Relaxed surfaces of BaHgSe2 (Cmc21)

Miller indices refer to the conventional cell with roughly a = 4.3 Å, b = 14.6 Å, c = 7.7 Å. A slab's termination, or an adsorbate's site, needn't be the most stable one. Unless it was free, the lattice is the bulk crystal's, which may come from another functional.

A (130) slab (8 Ba, 8 Hg and 16 Se atoms), relaxed in r2SCAN+rVV10:
32
Lattice="7.6435 0 0 0 9.8224 0 0 0 28.3102" pbc="T T F"
Hg 4.806 0.694 8.772
Se 6.107 2.773 8.87
Ba 4.949 5.821 8.918
Se 3.245 8.631 8.916
Se 7.001 8.233 9.439
Ba 1.109 1.093 9.909
Se 2.233 4.397 9.928
Hg 1.072 6.634 10.391
Hg 4.757 3.226 11.428
Ba 5.008 8.602 12.028
Se 5.946 5.407 12.073
Se 3.225 1.454 12.395
Se 7.04 1.276 12.665
Se 2.099 7.223 13.024
Ba 1.208 3.968 13.098
Hg 0.994 9.441 13.749
Hg 4.816 5.962 14.562
Ba 5.029 1.613 15.212
Se 5.921 8.18 15.286
Se 3.219 4.305 15.645
Se 7.047 4.127 15.915
Se 2.125 0.174 16.237
Ba 1.186 6.802 16.282
Hg 0.935 2.355 16.882
Hg 4.894 8.77 17.92
Se 6.055 1.184 18.383
Ba 4.931 4.488 18.401
Se 3.179 7.17 18.871
Se 2.286 2.808 19.44
Se 7.067 6.772 19.395
Ba 1.127 9.582 19.393
Hg 0.984 4.886 19.538

A (150) slab (10 Ba, 10 Hg and 20 Se atoms), relaxed in r2SCAN+rVV10 with the first 16 atoms held:
40
Lattice="7.6435 0 0 0 13.0344 0 0 0 29.0708" pbc="T T F"
Ba 5.009 5.44 12.152
Se 7.056 7.989 12.235
Hg 4.883 12.823 12.783
Se 5.895 2.245 13
Se 2.074 4.416 13.629
Hg 1.061 6.872 13.846
Se 3.234 11.706 14.394
Ba 1.187 1.221 14.477
Ba 5.009 8.96 14.594
Se 7.056 11.509 14.677
Hg 4.883 3.309 15.225
Se 5.895 5.765 15.442
Se 2.074 7.936 16.07
Hg 1.061 10.392 16.288
Se 3.234 2.192 16.836
Ba 1.187 4.741 16.918
Se 6.231 8.394 8.084
Hg 4.935 6.353 8.566
Se 3.298 4.617 9.194
Ba 1.075 6.885 9.691
Se 6.983 4.291 9.818
Ba 4.9 1.834 9.874
Hg 5.118 9.478 10.262
Se 6.014 11.899 10.559
Se 2.182 0.878 11.294
Hg 1.083 3.212 11.337
Se 3.267 8.32 11.648
Ba 1.159 10.829 12.044
Ba 4.981 12.386 17.027
Se 7.089 1.861 17.423
Hg 4.905 6.969 17.734
Se 6.004 9.303 17.777
Se 2.193 11.316 18.511
Hg 1.297 0.703 18.808
Ba 1.079 8.347 19.197
Se 3.161 5.889 19.253
Ba 4.896 3.296 19.379
Se 7.12 5.564 19.877
Hg 1.114 3.828 20.504
Se 2.409 1.787 20.987

A (131) slab (8 Ba, 8 Hg and 16 Se atoms), relaxed in r2SCAN+rVV10 with the first 14 atoms held:
32
Lattice="8.7623 0 0 -3.142 9.3063 0 0 0 26.6473" pbc="T T F"
Hg 0.07 7.642 11.63
Ba 4.561 7.22 12.026
Se -1.368 5.592 12.167
Se 7.429 1.31 12.347
Ba 1.227 3.609 12.41
Hg 5.499 3.113 12.707
Se 3.048 0.735 12.781
Se 1.965 6.443 13.866
Hg 1.117 0.587 14.613
Ba 5.608 0.165 15.009
Se 5.299 7.843 15.15
Se 5.335 3.561 15.33
Ba -0.868 5.86 15.393
Hg 3.404 5.364 15.69
Se 5.95 1.916 7.761
Hg 7.716 0.487 8.726
Se 0.777 3.331 8.969
Ba 6.657 4.721 9.083
Hg 1.661 5.587 9.291
Se -2.362 8.2 9.334
Ba 3.278 1.249 9.383
Se 2.079 7.931 9.902
Se 4.017 4.169 10.866
Se 1.1 2.957 15.88
Se -0.115 8.772 17.13
Hg -0.928 2.857 17.596
Ba 3.753 2.53 17.931
Se 6.451 0.846 18.267
Hg 0.975 6.675 18.269
Ba 5.659 8.015 18.27
Se 3.331 5.731 18.376
Se -1.266 5.261 18.652

A (112) slab (8 Ba, 8 Hg and 16 Se atoms), relaxed in r2SCAN+rVV10 with the first 14 atoms held:
32
Lattice="7.7312 0 0 2.374 11.234 0 0 0 26.2061" pbc="T T F"
Se 3.915 3.184 11.012
Se 7.897 4.766 11.127
Se 8.753 10.453 11.062
Ba 0.903 1.583 11.288
Hg 4.495 0.739 11.901
Se 3.816 7.439 12.276
Hg 2.049 5.49 12.705
Ba 5.642 4.816 13.502
Se 2.728 0.167 13.813
Se 6.71 1.749 13.927
Se 7.566 7.436 13.862
Ba 2.09 9.801 14.089
Hg 5.682 8.956 14.701
Se 2.629 4.422 15.077
Se 7.799 2.278 8.128
Se 5.116 6.366 8.109
Se 8.891 7.986 8.063
Ba 7.959 11.14 8.139
Hg 6.271 4.216 8.422
Ba 2.333 4.988 8.801
Hg 3.254 8.982 8.949
Se 5.087 10.566 9.491
Ba 6.674 7.852 10.616
Hg 0.791 2.538 15.54
Ba 4.366 1.632 16.238
Ba 8.67 6.644 16.724
Se 3.814 8.492 16.686
Hg 4.869 6.278 16.82
Se 6.339 4.341 17.014
Se 7.999 9.926 17.037
Hg 7.606 0.005 17.665
Se 1.555 1.76 17.972

A (130) slab (6 Ba, 6 Hg and 12 Se atoms), relaxed in r2SCAN+rVV10 with the first 10 atoms held:
24
Lattice="7.6435 0 0 0 9.8224 0 0 0 25.0702" pbc="T T F"
Hg 1.061 6.796 10.69
Hg 4.883 3.002 11.14
Ba 5.009 8.633 11.934
Se 5.895 5.327 11.961
Se 3.234 1.519 12.422
Se 7.056 1.259 12.648
Ba 1.187 3.968 13.136
Se 2.074 7.274 13.109
Hg 1.061 9.599 13.93
Hg 4.883 5.805 14.38
Hg 4.832 0.6 8.642
Se 6.103 2.718 8.699
Ba 4.868 5.812 8.897
Se 3.186 8.624 8.873
Se 7.011 8.229 9.387
Ba 1.13 1.136 9.893
Se 2.133 4.477 9.968
Se 5.955 8.124 15.102
Ba 4.951 1.642 15.177
Se 3.189 4.371 15.683
Se 7.008 3.976 16.197
Ba 1.046 6.788 16.173
Se 2.281 0.06 16.371
Hg 1.01 2.178 16.428

A (130) slab with O added as an adsorbate (6 Ba, 6 Hg, 1 O and 12 Se atoms), relaxed in r2SCAN+rVV10 with the first 15 atoms held:
25
Lattice="7.6435 0 0 0 9.8224 0 0 0 25.0702" pbc="T T F"
Hg 4.832 0.6 7.392
Se 6.103 2.718 7.449
Ba 4.868 5.812 7.647
Se 3.186 8.624 7.623
Se 7.011 8.229 8.137
Ba 1.13 1.136 8.643
Se 2.133 4.477 8.718
Hg 1.061 6.796 9.44
Hg 4.883 3.002 9.89
Se 5.895 5.327 10.711
Ba 5.009 8.633 10.684
Se 3.234 1.519 11.172
Se 7.056 1.259 11.398
Ba 1.187 3.968 11.886
Se 2.074 7.274 11.859
Hg 1.015 9.539 12.628
Hg 4.944 5.978 13.136
O 2.814 3.348 13.808
Ba 4.842 1.784 13.935
Se 5.92 8.303 13.873
Se 3.413 4.736 14.802
Se 7.079 4.006 14.948
Ba 0.866 6.91 14.975
Se 2.257 0.005 15.118
Hg 0.951 2.093 15.149

A (130) slab with O added as an adsorbate (6 Ba, 6 Hg, 1 O and 12 Se atoms), relaxed in r2SCAN+rVV10 with the first 15 atoms held:
25
Lattice="7.6435 0 0 0 9.8224 0 0 0 25.0702" pbc="T T F"
Hg 4.832 0.6 7.392
Se 6.103 2.718 7.449
Ba 4.868 5.812 7.647
Se 3.186 8.624 7.623
Se 7.011 8.229 8.137
Ba 1.13 1.136 8.643
Se 2.133 4.477 8.718
Hg 1.061 6.796 9.44
Hg 4.883 3.002 9.89
Se 5.895 5.327 10.711
Ba 5.009 8.633 10.684
Se 3.234 1.519 11.172
Se 7.056 1.259 11.398
Ba 1.187 3.968 11.886
Se 2.074 7.274 11.859
Hg 1.003 9.535 12.612
Hg 4.805 5.475 13.093
O 5.819 8.906 13.198
Ba 4.963 1.43 13.961
Se 3.096 4.158 14.491
Se 5.551 7.633 14.46
Se 6.957 3.959 14.906
Ba 1.166 6.676 14.953
Hg 0.921 2.115 15.137
Se 2.15 9.791 15.103

A (130) slab with O added as an adsorbate (6 Ba, 6 Hg, 1 O and 12 Se atoms), relaxed in r2SCAN+rVV10 with the first 15 atoms held:
25
Lattice="7.6435 0 0 0 9.8224 0 0 0 25.0702" pbc="T T F"
Hg 4.832 0.6 7.392
Se 6.103 2.718 7.449
Ba 4.868 5.812 7.647
Se 3.186 8.624 7.623
Se 7.011 8.229 8.137
Ba 1.13 1.136 8.643
Se 2.133 4.477 8.718
Hg 1.061 6.796 9.44
Hg 4.883 3.002 9.89
Se 5.895 5.327 10.711
Ba 5.009 8.633 10.684
Se 3.234 1.519 11.172
Se 7.056 1.259 11.398
Ba 1.187 3.968 11.886
Se 2.074 7.274 11.859
Hg 1.096 9.577 12.547
O 3.657 4.227 13.242
Hg 4.924 6.022 13.162
Ba 4.666 1.88 13.971
Se 5.647 8.268 13.979
Se 2.614 4.28 14.781
Ba 0.711 6.933 14.928
Se 1.965 0.136 15.105
Hg 0.566 2.185 15.222
Se 6.647 4.104 15.244

A (130) slab with S added as an adsorbate (6 Ba, 6 Hg, 1 S and 12 Se atoms), relaxed in r2SCAN+rVV10 with the first 15 atoms held:
25
Lattice="7.6435 0 0 0 9.8224 0 0 0 25.0702" pbc="T T F"
Hg 4.832 0.6 7.392
Se 6.103 2.718 7.449
Ba 4.868 5.812 7.647
Se 3.186 8.624 7.623
Se 7.011 8.229 8.137
Ba 1.13 1.136 8.643
Se 2.133 4.477 8.718
Hg 1.061 6.796 9.44
Hg 4.883 3.002 9.89
Se 5.895 5.327 10.711
Ba 5.009 8.633 10.684
Se 3.234 1.519 11.172
Se 7.056 1.259 11.398
Ba 1.187 3.968 11.886
Se 2.074 7.274 11.859
Hg 0.927 9.501 12.789
Hg 4.787 5.375 13.012
Se 4.78 8.019 13.881
Ba 5.003 1.61 13.988
Se 3.15 4.203 14.52
S 6.682 8.78 14.801
Se 7.012 4.22 14.881
Ba 1.486 6.845 15.096
Se 2.258 0.255 15.205
Hg 0.864 2.284 15.205

A (130) slab with S added as an adsorbate (6 Ba, 6 Hg, 1 S and 12 Se atoms), relaxed in r2SCAN+rVV10 with the first 15 atoms held:
25
Lattice="7.6435 0 0 0 9.8224 0 0 0 25.0702" pbc="T T F"
Hg 4.832 0.6 7.392
Se 6.103 2.718 7.449
Ba 4.868 5.812 7.647
Se 3.186 8.624 7.623
Se 7.011 8.229 8.137
Ba 1.13 1.136 8.643
Se 2.133 4.477 8.718
Hg 1.061 6.796 9.44
Hg 4.883 3.002 9.89
Se 5.895 5.327 10.711
Ba 5.009 8.633 10.684
Se 3.234 1.519 11.172
Se 7.056 1.259 11.398
Ba 1.187 3.968 11.886
Se 2.074 7.274 11.859
Hg 1.201 9.64 12.623
Hg 4.731 5.407 13.037
Se 6.193 8.778 13.718
Ba 4.83 1.83 13.985
Se 2.929 4.317 14.511
S 5.371 7.072 14.902
Se 7.004 3.921 14.978
Ba 0.866 6.837 14.97
Se 2.352 0.001 15.113
Hg 0.928 2.032 15.158

A (130) slab with S added as an adsorbate (6 Ba, 6 Hg, 1 S and 12 Se atoms), relaxed in r2SCAN+rVV10 with the first 15 atoms held:
25
Lattice="7.6435 0 0 0 9.8224 0 0 0 25.0702" pbc="T T F"
Hg 4.832 0.6 7.392
Se 6.103 2.718 7.449
Ba 4.868 5.812 7.647
Se 3.186 8.624 7.623
Se 7.011 8.229 8.137
Ba 1.13 1.136 8.643
Se 2.133 4.477 8.718
Hg 1.061 6.796 9.44
Hg 4.883 3.002 9.89
Se 5.895 5.327 10.711
Ba 5.009 8.633 10.684
Se 3.234 1.519 11.172
Se 7.056 1.259 11.398
Ba 1.187 3.968 11.886
Se 2.074 7.274 11.859
Hg 1.077 9.571 12.644
Hg 4.899 5.433 13.119
Se 6.199 7.741 13.732
Ba 4.907 1.6 14.031
Se 3.148 4.241 14.474
Se 7.017 4.396 14.956
Se 1.983 0.316 15.136
Ba 1.621 6.907 15.095
S 4.619 8.549 15.1
Hg 0.668 2.367 15.263

A (130) slab with S added as an adsorbate (6 Ba, 6 Hg, 1 S and 12 Se atoms), relaxed in r2SCAN+rVV10 with the first 15 atoms held:
25
Lattice="7.6435 0 0 0 9.8224 0 0 0 25.0702" pbc="T T F"
Hg 4.832 0.6 7.392
Se 6.103 2.718 7.449
Ba 4.868 5.812 7.647
Se 3.186 8.624 7.623
Se 7.011 8.229 8.137
Ba 1.13 1.136 8.643
Se 2.133 4.477 8.718
Hg 1.061 6.796 9.44
Hg 4.883 3.002 9.89
Se 5.895 5.327 10.711
Ba 5.009 8.633 10.684
Se 3.234 1.519 11.172
Se 7.056 1.259 11.398
Ba 1.187 3.968 11.886
Se 2.074 7.274 11.859
Hg 0.87 9.436 12.757
Hg 5.58 6.118 13.222
Se 3.554 4.556 13.947
Ba 5.078 1.695 14.031
Se 6.295 8.287 14.281
Se 7.216 4.117 14.842
Se 2.345 0.113 15.035
Ba 1.524 6.719 15.153
Hg 1.287 2.358 15.325
S 3.39 4.053 16.103

A (130) slab with S added as an adsorbate (6 Ba, 6 Hg, 1 S and 12 Se atoms), relaxed in r2SCAN+rVV10 with the first 15 atoms held:
25
Lattice="7.6435 0 0 0 9.8224 0 0 0 25.0702" pbc="T T F"
Hg 4.832 0.6 7.392
Se 6.103 2.718 7.449
Ba 4.868 5.812 7.647
Se 3.186 8.624 7.623
Se 7.011 8.229 8.137
Ba 1.13 1.136 8.643
Se 2.133 4.477 8.718
Hg 1.061 6.796 9.44
Hg 4.883 3.002 9.89
Se 5.895 5.327 10.711
Ba 5.009 8.633 10.684
Se 3.234 1.519 11.172
Se 7.056 1.259 11.398
Ba 1.187 3.968 11.886
Se 2.074 7.274 11.859
Hg 0.506 9.179 12.621
Hg 4.923 5.847 13.159
Ba 4.954 1.637 13.948
Se 6.04 8.088 14.012
Se 3.262 4.394 14.431
Se 2.596 9.366 14.465
Se 7.073 3.894 14.949
Ba 1.096 6.654 15.113
Hg 1.238 2.428 15.684
S 2.754 0.748 16.386

A (130) slab (6 Ba, 6 Hg and 12 Se atoms), relaxed in r2SCAN+rVV10 with the first 15 atoms held:
24
Lattice="7.6435 0 0 0 9.8224 0 0 0 25.0702" pbc="T T F"
Hg 4.832 0.6 7.392
Se 6.103 2.718 7.449
Ba 4.868 5.812 7.647
Se 3.186 8.624 7.623
Se 7.011 8.229 8.137
Ba 1.13 1.136 8.643
Se 2.133 4.477 8.718
Hg 1.061 6.796 9.44
Hg 4.883 3.002 9.89
Se 5.895 5.327 10.711
Ba 5.009 8.633 10.684
Se 3.234 1.519 11.172
Se 7.056 1.259 11.398
Ba 1.187 3.968 11.886
Se 2.074 7.274 11.859
Hg 0.929 9.464 12.63
Hg 4.88 5.867 13.22
Ba 4.935 1.654 13.917
Se 5.977 8.158 13.886
Se 3.188 4.375 14.435
Se 7.016 3.966 14.947
Ba 1.061 6.773 14.959
Se 2.267 0.037 15.08
Hg 0.995 2.143 15.16
